Relaxed structures from a DFT study of Zn on Al's site near the interface of amorphous Al2O3 on amorphous InGaZn4O7

They can include metastable forms and reference structures, such as a clean host or a free molecule. Learned potentials proposed many of the starting structures, and made any amorphous part.

A periodic cell (Al51Ga11In11O155Zn45, charge -1), relaxed in r2SCAN:
273
Lattice="11 0 0 0 11 0 0 0 25.5228" pbc="T T T"
Al 3.607 1.345 0.062
Zn 3.558 4.395 0.056
Zn 0.538 1.32 0.213
O 5.511 3.891 0.18
O 8.549 7.748 0.174
Al 10.669 4.575 0.362
Zn 2.233 6.968 0.39
Zn 5.073 8.632 0.38
Ga 6.634 0.496 0.517
Zn 10.503 7.903 0.456
O 6.991 9.725 0.581
In 7.548 5.808 0.67
O 3.195 8.84 0.797
Zn 8.609 2.291 1.445
O 5.992 7.194 1.429
O 2.978 5.598 1.45
O 3.947 1.863 1.718
O 10.415 1.548 1.844
O 6.861 1.357 2.127
O 7.754 3.971 2.074
O 0.861 7.599 2.102
In 7.738 8.444 2.119
O 10.84 4.468 2.151
In 5.691 3.191 2.284
Zn 4.449 6.516 2.394
Zn 1.341 5.698 2.596
O 8.665 6.585 2.56
Zn 2.357 8.896 2.642
Zn 10.735 10.881 2.804
O 9.538 9.359 2.933
O 1.674 10.674 3.027
Ga 3.042 0.946 3.069
Zn 0.327 2.766 3.173
O 4.857 4.873 3.329
In 8.94 4.812 3.646
Zn 10.477 7.689 3.552
O 3.789 7.907 3.63
O 6.945 9.588 3.639
O 2.154 2.431 3.808
O 4.396 10.979 3.834
Zn 6.295 0.624 3.863
O 5.49 2.516 4.383
Zn 5.272 8.939 4.447
O 1.95 5.462 4.452
Ga 8.639 10.022 4.581
O 10.196 3.351 4.713
In 3.418 3.836 4.689
O 10.277 0.16 4.783
Zn 5.732 5.743 4.838
O 0.909 8.361 4.865
O 9.959 6.28 5.026
Zn 2.596 7.303 5.087
O 7.673 0.446 5.343
O 7.561 5.014 5.28
Zn 0.978 10.299 5.285
O 6.344 7.38 5.559
Zn 4.296 0.498 5.72
O 8.926 8.621 5.735
In 0.38 4.811 5.753
Zn 9.444 1.58 5.905
Ga 8.117 6.863 5.905
O 4.65 4.658 6.104
O 2.442 0.228 6.179
In 6.455 3.233 6.184
O 5.114 9.762 6.198
O 1.862 3.578 6.637
In 10.724 7.922 6.626
O 3.267 7.75 6.831
Zn 6.674 10.814 6.92
O 5.406 1.46 7.028
Zn 1.556 1.651 7.032
O 8.212 2.464 7.137
Zn 5.367 8.177 7.261
O 0.597 6.151 7.423
O 0.738 9.526 7.417
Zn 2.796 9.598 7.439
O 10.728 1.492 7.566
O 8.785 6.927 7.709
Zn 4.703 5.123 7.989
O 6.27 4.044 8.205
Zn 2.37 6.791 8.218
O 6.795 9.623 8.43
Zn 9.736 2.875 8.531
Ga 2.009 3.842 8.507
O 5.62 6.766 8.522
Zn 4.265 1.183 8.581
Zn 0.063 10.864 8.639
Zn 7.03 2.359 8.79
O 2.588 2.121 8.86
Zn 7.316 5.632 8.86
Zn 10.268 5.722 8.949
O 3.861 10.302 8.903
O 3.13 5.141 9.111
In 8.389 8.521 9.184
O 8.81 4.479 9.314
O 0.413 3.99 9.377
O 9.541 10.172 9.69
O 2.345 7.77 9.815
O 5.724 1.409 9.918
O 8.598 2.056 10.065
Zn 5.724 10.243 10.075
O 10.435 7.175 10.213
O 1.189 10.991 10.238
O 7.55 7.069 10.403
Zn 5.542 7.281 10.391
In 2.87 9.619 10.7
Ga 8.586 0.394 10.836
In 2.166 1.718 10.967
Ga 1.083 7.281 11.036
Ga 8.439 3.689 11.097
O 4.797 8.856 11.209
O 6.622 3.934 11.315
Zn 0.425 4.384 11.345
Zn 3.48 5.147 11.255
O 7.207 10.367 11.342
Ga 5.421 2.51 11.361
O 3.716 3.216 11.446
Zn 10.814 10.015 11.417
O 3.544 0.355 11.746
Zn 8.991 6.945 11.728
O 9.627 4.946 11.804
O 4.977 6.159 11.917
O 1.685 5.756 11.976
O 1.205 8.829 12.016
O 9.804 0.447 12.196
O 0.736 2.663 12.153
O 9.402 8.652 12.597
Zn 6.476 5.323 12.77
O 8.459 2.655 12.865
Zn 4.737 7.911 12.994
Zn 7.746 9.575 13.022
O 5.661 1.676 13.089
Ga 10.192 2.013 13.145
Al 4.175 0.54 13.364
O 8.03 6.223 13.595
O 3.044 7.439 13.732
Zn 10.993 8.6 13.677
Zn 9.706 5.3 13.761
Al 2.01 6.075 14.003
Ga 7.122 2.439 14.104
Zn 1.592 2.679 14.149
Zn 4.322 3.265 14.073
O 6.413 8.309 14.09
O 3.212 1.658 14.231
O 2.725 4.42 14.209
O 0.213 6.661 14.181
O 4.39 10.01 14.182
O 6.198 4.092 14.332
O 10.514 3.735 14.377
O 0.184 1.296 14.46
O 7.235 10.653 14.596
O 1.055 9.621 14.859
Al 7.622 7.304 14.96
Zn 2.841 8.915 14.954
Al 5.808 9.751 15.214
Al 0.319 0.02 15.579
O 7.772 1.906 15.772
O 9.112 7.819 15.82
O 1.8 6.013 15.948
Al 8.089 0.194 16.002
O 4.358 5.698 16.015
Al 0.165 6.739 16.017
O 9.671 10.459 16.027
O 4.587 3.244 16.143
Al 10.748 3.78 16.097
Al 2.949 4.477 16.134
Al 5.898 4.785 16.054
O 6.861 6.376 16.232
O 1.488 3.272 16.252
O 5.316 0.159 16.545
O 10.096 5.424 16.573
O 3.303 8.332 16.732
O 6.402 8.911 16.69
O 7.377 4.16 17.004
Al 9.761 8.971 16.973
O 0.881 0.557 17.084
Al 4.825 1.782 17.093
O 0.343 8.171 17.111
O 9.837 2.877 17.242
Al 3.533 6.547 17.409
Al 1.607 2.017 17.522
Al 7.943 2.537 17.533
Al 8.537 5.384 17.524
O 7.694 0.047 17.755
Al 6.423 7.466 17.792
Al 1.955 8.618 17.837
O 3.271 1.538 17.936
O 3.062 4.745 17.921
Al 6.05 10.239 17.96
O 6.141 2.334 18.213
O 5.043 6.545 18.45
O 7.783 6.611 18.575
O 2.4 7.161 18.674
O 9.458 9.431 18.675
O 1.084 2.954 18.924
O 2.183 10.021 18.85
O 8.777 1.911 19.105
Al 10.189 3.082 19.096
O 9.171 4.586 19.091
O 5.97 8.824 19.079
Al 8.913 0.144 19.236
Al 3.292 0.335 19.238
O 5.051 0.119 19.319
Al 2.494 4.2 19.465
Al 5.718 3.101 19.722
O 3.919 3.115 20.104
O 6.449 4.686 20.074
O 1.127 5.283 20.104
Al 8.18 5.622 20.149
Al 5.186 5.929 20.092
Al 9.984 8.505 20.07
O 0.707 8.402 20.202
O 10.656 0.244 20.278
Al 1.999 6.958 20.363
Al 1.163 10.137 20.429
O 9.326 6.992 20.48
Al 5.027 8.646 20.572
O 7.736 10.816 20.569
O 3.569 5.578 20.665
Al 6.074 0.342 20.828
O 2.429 0.42 20.797
O 10.521 3.02 20.949
O 3.301 8.341 21.004
O 5.873 2.059 21.148
O 5.844 7.162 21.203
Al 0.569 4.335 21.442
Al 10.726 1.42 21.678
O 9.496 9.185 21.658
O 5.293 9.992 21.666
Al 4.22 2.633 21.847
O 8.367 5.54 22.036
O 2.189 3.741 22.075
O 1.827 6.635 22.168
Al 9.018 7.292 22.2
Al 8.383 10.486 22.238
O 0.934 10.072 22.383
O 9.219 1.127 22.539
Al 3.278 5.331 22.524
Al 2.333 0.316 22.591
O 3.94 1.149 22.785
O 4.703 4.074 22.828
Al 2.968 8.066 22.77
O 6.827 0.316 23.038
O 1.047 1.613 22.954
O 10.785 4.795 22.983
O 7.622 7.929 23.021
Al 5.963 7.215 23.092
O 4.202 6.822 23.187
Al 8.948 4.572 23.349
O 10.426 7.487 23.29
O 7.542 3.371 23.41
Al 10.6 9.307 23.385
Al 5.061 10.573 23.392
O 3.247 9.844 23.504
Al 7.889 1.653 23.572
Al 0.809 6.351 23.677
Al 1.633 3.257 23.797
O 8.953 9.945 23.909
Al 6.029 4.21 24.007
O 2.268 5.086 24.111
O 5.741 8.864 24.099
O 6.526 5.872 24.217
O 1.927 7.864 24.248
Al 7.687 8.887 24.562
O 3.012 2.736 24.782
Al 2.108 9.568 25.026
O 5.034 0.411 25.1
O 0.385 3.153 25.131
O 9.063 4.727 25.135
O 0.283 9.537 25.104
O 8.015 1.473 25.298
O 0.327 6.143 25.445
O 2.163 0.318 25.52

A periodic cell (Al51Ga11In11O155Zn45, net moment 1 μB), relaxed in r2SCAN:
273
Lattice="11 0 0 0 11 0 0 0 25.5228" pbc="T T T"
O 2.163 0.321 0.02
Al 3.606 1.351 0.064
Zn 3.559 4.398 0.053
Zn 0.538 1.328 0.206
O 5.511 3.899 0.178
O 8.547 7.755 0.175
Al 10.669 4.582 0.361
Zn 2.241 6.965 0.378
Zn 10.504 7.909 0.441
Zn 5.075 8.641 0.382
Ga 6.633 0.505 0.514
O 6.989 9.734 0.586
In 7.547 5.818 0.664
O 3.196 8.842 0.797
Zn 8.607 2.308 1.433
O 5.998 7.202 1.435
O 2.981 5.602 1.451
O 3.947 1.874 1.72
O 10.413 1.56 1.842
O 6.862 1.369 2.124
O 7.752 3.988 2.073
O 0.861 7.607 2.099
In 7.739 8.455 2.121
O 10.84 4.478 2.153
In 5.692 3.201 2.279
Zn 4.452 6.522 2.389
Zn 1.343 5.707 2.591
O 8.683 6.606 2.572
Zn 2.356 8.896 2.634
Zn 10.715 10.896 2.794
O 9.535 9.367 2.953
Ga 3.04 0.954 3.064
O 1.666 10.677 3.054
Zn 0.323 2.779 3.173
O 4.861 4.882 3.333
Zn 10.474 7.684 3.535
In 8.939 4.824 3.644
O 3.79 7.911 3.632
O 6.947 9.593 3.653
O 2.15 2.433 3.815
O 4.395 10.983 3.832
Zn 6.302 0.626 3.851
O 5.482 2.515 4.386
Zn 5.264 8.955 4.441
O 1.947 5.471 4.455
Ga 8.645 10.026 4.597
O 10.194 3.368 4.718
In 3.418 3.847 4.675
O 10.281 0.171 4.789
Zn 5.728 5.763 4.84
O 0.921 8.375 4.859
O 9.951 6.306 5.043
Zn 2.605 7.307 5.09
Zn 1.022 10.324 5.199
O 7.556 5.027 5.277
O 7.671 0.453 5.35
O 6.343 7.395 5.579
Zn 4.298 0.532 5.706
In 0.377 4.828 5.756
O 8.916 8.648 5.789
Zn 9.438 1.585 5.907
Ga 8.122 6.872 5.913
O 4.645 4.666 6.1
O 2.443 0.242 6.174
In 6.452 3.249 6.17
O 5.084 9.774 6.2
O 1.845 3.582 6.649
In 10.742 7.954 6.608
O 3.28 7.747 6.843
Zn 6.658 10.818 6.909
O 5.401 1.471 7.036
Zn 1.526 1.655 7.007
O 8.205 2.48 7.134
Zn 5.361 8.185 7.26
O 0.591 6.174 7.427
Zn 2.802 9.611 7.415
O 0.769 9.51 7.462
O 10.713 1.489 7.581
O 8.755 6.91 7.728
Zn 4.687 5.125 7.981
O 6.263 4.054 8.203
Zn 2.358 6.799 8.226
O 6.752 9.61 8.418
Zn 9.724 2.885 8.529
Ga 1.994 3.835 8.513
O 5.61 6.767 8.524
Zn 4.244 1.196 8.575
Zn 0.053 10.855 8.637
Zn 7.01 2.359 8.773
Zn 7.308 5.637 8.85
O 2.556 2.106 8.876
Zn 10.256 5.736 8.936
O 3.849 10.309 8.909
O 3.121 5.134 9.116
In 8.363 8.521 9.158
O 8.8 4.489 9.32
O 0.4 4.005 9.383
O 9.522 10.161 9.681
O 2.365 7.741 9.849
O 5.707 1.415 9.914
O 8.578 2.061 10.054
Zn 5.703 10.255 10.068
O 10.435 7.167 10.233
O 1.153 10.963 10.274
O 7.537 7.08 10.405
Zn 5.527 7.279 10.39
In 2.859 9.614 10.692
Ga 8.574 0.396 10.81
In 2.151 1.712 10.976
Ga 1.079 7.266 11.046
Ga 8.422 3.693 11.089
Zn 3.477 5.142 11.242
O 4.79 8.86 11.212
O 6.606 3.943 11.315
Zn 0.409 4.387 11.345
O 7.192 10.373 11.323
Ga 5.411 2.514 11.358
Zn 10.792 9.99 11.434
O 3.704 3.214 11.456
Zn 8.984 6.942 11.719
O 3.524 0.345 11.751
O 9.613 4.942 11.81
O 4.955 6.177 11.931
O 1.682 5.753 12.004
O 1.207 8.811 12.045
O 9.785 0.444 12.178
O 0.722 2.663 12.151
O 9.409 8.681 12.57
Zn 6.464 5.328 12.765
O 8.445 2.653 12.857
Zn 4.744 7.937 12.99
Zn 7.736 9.598 13.007
O 5.646 1.676 13.087
Ga 10.176 2.012 13.133
Al 4.164 0.537 13.363
O 8.025 6.248 13.575
Zn 10.961 8.595 13.703
Zn 9.671 5.28 13.765
O 3.037 7.437 13.758
Al 1.969 6.046 13.99
Ga 7.111 2.437 14.101
Zn 1.583 2.666 14.147
Zn 4.313 3.26 14.067
O 6.413 8.332 14.071
O 3.205 1.649 14.241
O 2.712 4.41 14.201
O 0.186 6.664 14.167
O 4.377 9.998 14.18
O 6.191 4.097 14.324
O 0.173 1.28 14.437
O 10.504 3.729 14.379
O 7.23 10.674 14.582
O 1.055 9.631 14.847
Al 7.607 7.315 14.955
Zn 2.828 8.932 14.971
Al 5.808 9.772 15.214
Al 0.303 0.023 15.578
O 7.769 1.916 15.767
O 9.111 7.815 15.801
O 1.768 6.002 15.92
Al 8.083 0.203 15.998
Al 5.893 4.791 16.045
O 4.327 5.7 15.997
Al 0.139 6.742 16.008
O 9.659 10.45 16.01
O 4.581 3.257 16.137
Al 10.742 3.78 16.1
Al 2.92 4.472 16.122
O 1.478 3.261 16.244
O 6.803 6.397 16.197
O 5.313 0.165 16.537
O 10.092 5.423 16.573
O 3.274 8.326 16.724
O 6.418 8.925 16.678
O 7.379 4.177 16.994
Al 9.742 8.97 16.973
O 0.86 0.564 17.08
Al 4.82 1.79 17.09
O 0.331 8.176 17.096
O 9.826 2.886 17.246
Al 3.523 6.541 17.417
Al 1.603 2.016 17.525
Al 7.934 2.544 17.532
Al 8.561 5.363 17.551
O 7.692 0.061 17.749
Al 6.417 7.466 17.775
Al 1.931 8.619 17.849
O 3.267 1.537 17.927
O 3.044 4.75 17.905
Al 6.052 10.249 17.961
O 6.137 2.35 18.202
O 5.041 6.53 18.431
O 7.785 6.612 18.548
O 2.397 7.163 18.672
O 9.448 9.438 18.669
O 2.182 10.033 18.839
O 1.081 2.961 18.919
O 8.766 1.921 19.108
Al 10.186 3.08 19.106
O 9.173 4.59 19.109
O 5.946 8.819 19.059
Al 8.91 0.154 19.239
Al 3.297 0.341 19.237
O 5.057 0.131 19.316
Al 2.492 4.207 19.464
Al 5.718 3.109 19.719
O 3.918 3.125 20.093
O 6.45 4.697 20.068
O 1.123 5.288 20.099
Al 5.184 5.936 20.086
Al 9.976 8.518 20.068
Al 8.17 5.632 20.155
O 0.702 8.409 20.176
O 10.652 0.252 20.268
Al 1.997 6.962 20.365
Al 1.159 10.145 20.424
O 9.303 7.011 20.473
Al 5.02 8.654 20.569
O 7.731 10.815 20.565
O 3.564 5.586 20.654
O 2.426 0.428 20.789
Al 6.074 0.352 20.839
O 10.525 3.02 20.95
O 3.292 8.348 20.997
O 5.871 2.071 21.144
O 5.842 7.171 21.193
Al 0.569 4.34 21.442
Al 10.727 1.421 21.68
O 9.5 9.196 21.658
O 5.285 9.996 21.663
Al 4.215 2.644 21.843
O 8.369 5.548 22.036
O 2.192 3.746 22.07
O 1.823 6.642 22.165
Al 9.014 7.3 22.2
Al 8.379 10.49 22.237
O 0.933 10.078 22.37
O 9.216 1.13 22.534
Al 3.279 5.339 22.522
Al 2.334 0.322 22.584
O 3.939 1.156 22.777
O 4.703 4.085 22.822
Al 2.963 8.077 22.767
O 6.821 0.326 23.024
O 1.048 1.615 22.956
O 10.785 4.801 22.982
O 7.618 7.941 23.016
Al 5.96 7.225 23.088
O 4.2 6.833 23.177
Al 8.949 4.578 23.349
O 10.424 7.495 23.288
O 7.541 3.381 23.407
Al 10.598 9.316 23.38
Al 5.056 10.581 23.391
O 3.241 9.855 23.504
Al 7.886 1.662 23.565
Al 0.806 6.357 23.674
Al 1.633 3.263 23.796
O 8.948 9.953 23.908
Al 6.028 4.219 24.003
O 2.27 5.093 24.108
O 5.739 8.874 24.1
O 6.522 5.883 24.214
O 1.926 7.871 24.245
Al 7.684 8.894 24.562
O 3.011 2.739 24.779
Al 2.107 9.575 25.028
O 5.033 0.419 25.098
O 0.385 3.161 25.13
O 9.063 4.734 25.135
O 0.282 9.547 25.098
O 8.012 1.481 25.292
O 0.329 6.149 25.444

A periodic cell (Al51Ga11In11O155Zn45, charge -1), relaxed in r2SCAN:
273
Lattice="11 0 0 0 11 0 0 0 25.5228" pbc="T T T"
Al 3.603 1.352 0.01
Zn 3.513 4.37 0.057
Zn 0.542 1.335 0.206
O 5.475 3.874 0.195
O 8.55 7.742 0.188
Al 10.657 4.57 0.356
Zn 2.211 6.965 0.405
Zn 5.058 8.623 0.422
Ga 6.631 0.488 0.528
Zn 10.493 7.883 0.517
O 7.004 9.724 0.597
In 7.542 5.802 0.712
O 3.172 8.835 0.798
Zn 8.604 2.295 1.433
O 2.959 5.581 1.445
O 5.974 7.193 1.446
O 3.912 1.879 1.667
O 10.411 1.55 1.826
O 6.856 1.361 2.123
O 7.735 3.95 2.085
O 10.825 4.454 2.141
O 0.841 7.584 2.129
In 7.734 8.431 2.138
In 5.666 3.177 2.294
Zn 4.434 6.488 2.398
Zn 1.319 5.679 2.599
O 8.611 6.553 2.551
Zn 2.34 8.898 2.649
Zn 10.728 10.879 2.792
O 9.536 9.352 2.936
O 1.664 10.69 2.944
Ga 3.032 0.951 3.033
Zn 0.322 2.761 3.18
O 4.857 4.861 3.344
Zn 10.496 7.716 3.622
O 3.769 7.895 3.605
O 6.939 9.577 3.648
In 8.938 4.796 3.652
O 4.402 10.962 3.742
Zn 6.313 0.591 3.834
O 2.16 2.445 3.775
O 5.449 2.471 4.392
O 1.935 5.457 4.448
Zn 5.228 8.957 4.413
Ga 8.642 10.028 4.586
O 10.215 3.357 4.721
In 3.399 3.839 4.71
O 10.281 0.168 4.775
Zn 5.745 5.752 4.85
O 0.92 8.388 4.895
O 9.942 6.273 4.997
Zn 2.585 7.287 5.072
O 7.657 0.433 5.343
O 7.561 4.993 5.285
Zn 0.984 10.334 5.321
O 6.392 7.393 5.542
Zn 4.344 0.614 5.613
O 8.978 8.626 5.715
In 0.372 4.833 5.772
Zn 9.49 1.551 5.945
Ga 8.167 6.868 5.899
O 2.49 0.322 6.059
O 4.671 4.644 6.095
In 6.475 3.224 6.171
O 4.99 9.777 6.152
O 1.875 3.604 6.655
In 10.744 8.028 6.709
O 3.336 7.69 6.782
Zn 6.613 10.791 6.885
O 5.415 1.466 7.021
Zn 1.597 1.655 7.028
O 8.253 2.46 7.12
Zn 5.429 8.16 7.229
Zn 2.992 9.619 7.233
O 0.594 6.21 7.398
O 0.892 9.596 7.393
O 10.792 1.486 7.592
O 8.809 6.964 7.71
Zn 4.724 5.091 7.978
O 6.295 4.013 8.197
Zn 2.391 6.792 8.164
O 6.682 9.516 8.312
Zn 9.814 2.877 8.521
Ga 2.017 3.808 8.543
O 5.641 6.726 8.502
Zn 4.255 1.22 8.58
Zn 7.091 2.317 8.736
Zn 0.255 10.854 8.742
Zn 7.341 5.647 8.773
O 3.864 10.325 8.811
O 2.557 2.088 8.917
Zn 10.283 5.787 8.934
O 3.139 5.141 9.076
O 8.837 4.488 9.225
In 8.297 8.572 9.235
O 9.499 10.233 9.252
O 0.42 4.063 9.377
O 2.324 7.756 9.755
O 5.796 1.393 9.859
Zn 5.695 10.252 10.012
O 8.675 2.054 10.078
O 10.468 7.155 10.286
O 7.583 7.007 10.379
Zn 5.591 7.237 10.381
O 1.165 10.985 10.461
Ga 8.753 0.274 10.577
In 2.902 9.614 10.572
Ga 8.429 3.738 10.95
Ga 1.113 7.341 11.046
O 7.385 10.166 11.026
Zn 3.513 5.185 11.115
O 4.824 8.826 11.13
In 2.213 1.712 11.159
Ga 5.413 2.493 11.28
O 3.741 3.267 11.34
O 6.642 3.885 11.307
Zn 0.386 4.455 11.343
O 3.792 0.329 11.497
O 9.565 4.928 11.792
Zn 8.986 6.909 11.754
O 4.977 6.134 11.899
O 1.716 5.783 11.98
O 9.748 0.329 12.112
O 0.57 2.685 12.082
O 1.533 8.782 12.101
Zn 0.068 9.98 12.105
O 9.394 8.633 12.58
Zn 6.377 5.203 12.8
Zn 7.674 9.717 12.912
Ga 10.106 1.878 12.966
Zn 4.858 7.983 12.959
O 5.548 1.71 13.051
O 8.505 2.804 13.065
Al 4.108 0.556 13.198
O 2.848 1.711 13.543
O 7.961 6.127 13.624
Zn 9.211 4.716 13.74
Al 2.119 6.106 13.81
O 3.275 7.396 13.849
O 6.54 8.409 13.822
Zn 4.247 3.211 13.966
Ga 7.12 2.07 14.115
Zn 1.396 2.889 14.111
Zn 10.378 8.354 14.162
O 4.175 10.125 14.166
O 7.505 0.133 14.271
O 2.724 4.48 14.252
Zn 2.327 8.991 14.305
O 6.186 3.972 14.389
O 0.63 9.889 14.375
O 10.806 4.214 14.484
O 0.611 6.891 14.454
O 10.868 1.598 14.56
Al 7.557 7.415 14.814
Al 0.171 0.18 15.472
O 8.994 8.088 15.674
Al 4.575 9.712 15.829
O 4.145 2.846 15.918
Al 6.135 4.934 15.936
Al 7.971 0.179 15.97
O 7.603 1.899 15.956
O 6.8 6.577 16.138
Al 10.814 3.934 16.178
Al 3.013 4.287 16.151
O 4.485 5.412 16.211
Al 0.55 6.692 16.208
O 9.626 10.595 16.151
O 1.466 3.267 16.323
O 3.052 9.025 16.343
O 2.095 5.951 16.367
O 5.083 0.182 16.727
O 5.873 8.881 16.727
O 10.262 5.609 16.779
O 1.036 0.518 16.891
O 7.497 4.319 16.955
O 0.398 8.289 17.028
Al 9.776 9.036 16.958
Al 4.706 1.837 17.179
O 9.806 3.053 17.256
Al 7.927 2.663 17.513
Al 1.603 1.978 17.552
Al 3.508 6.159 17.594
Al 8.71 5.404 17.655
Al 2.019 8.807 17.721
O 7.593 10.841 17.726
Al 6.353 7.455 17.773
Al 5.966 10.208 18.049
O 3.231 1.582 18.132
O 3.171 4.465 18.096
O 6.076 2.481 18.175
O 5.029 6.513 18.511
O 7.773 6.62 18.546
O 2.527 7.321 18.564
O 9.488 9.406 18.678
O 2.191 10.075 18.907
O 8.754 1.845 18.986
O 1.015 2.861 18.98
Al 10.159 3.047 19.121
O 6.017 8.789 19.145
Al 8.838 0.082 19.175
O 9.131 4.56 19.204
O 5.073 0.128 19.429
Al 3.31 0.359 19.373
Al 2.482 4.063 19.643
Al 5.699 3.092 19.764
O 1.117 5.318 20.025
O 6.438 4.671 20.115
Al 5.181 5.904 20.146
Al 9.997 8.488 20.083
Al 8.116 5.639 20.202
O 0.722 8.395 20.195
O 10.669 0.251 20.299
O 3.936 3.026 20.265
Al 2.024 6.997 20.293
O 9.315 6.979 20.489
Al 1.156 10.139 20.475
Al 5.052 8.608 20.609
O 7.757 10.796 20.576
O 3.552 5.55 20.662
Al 6.118 0.309 20.944
O 2.432 0.387 20.897
O 10.454 3.052 20.968
O 3.318 8.311 20.992
O 5.977 2.054 21.185
O 5.859 7.122 21.241
Al 0.463 4.442 21.401
Al 10.726 1.447 21.674
O 9.501 9.168 21.661
O 5.311 9.931 21.717
Al 4.369 2.562 21.944
O 2.067 3.821 21.999
O 8.309 5.571 22.063
O 1.802 6.645 22.133
Al 9.002 7.312 22.215
Al 8.424 10.484 22.243
O 0.927 10.049 22.44
O 9.223 1.134 22.546
Al 3.231 5.323 22.511
Al 2.324 0.302 22.671
O 3.984 1.098 22.835
Al 2.95 8.045 22.762
O 1.048 1.626 22.939
O 4.686 4.062 22.86
O 6.83 0.307 23.003
O 10.717 4.851 22.97
O 7.607 7.944 23.039
Al 5.954 7.205 23.13
O 4.186 6.802 23.181
O 10.405 7.491 23.308
O 7.514 3.378 23.422
Al 8.903 4.599 23.37
Al 10.603 9.293 23.442
Al 5.055 10.508 23.432
O 3.253 9.801 23.509
Al 7.881 1.659 23.564
Al 1.6 3.27 23.744
Al 0.79 6.358 23.674
O 8.957 9.947 23.921
Al 6.01 4.217 24.047
O 2.233 5.077 24.084
O 5.731 8.841 24.143
O 1.913 7.841 24.244
O 6.518 5.873 24.253
Al 7.694 8.883 24.587
O 2.996 2.737 24.717
Al 2.097 9.544 25.025
O 5.034 0.384 25.112
O 0.369 3.16 25.097
O 9.041 4.721 25.151
O 0.279 9.508 25.154
O 7.997 1.468 25.287
O 2.154 0.326 25.4
O 0.319 6.138 25.449
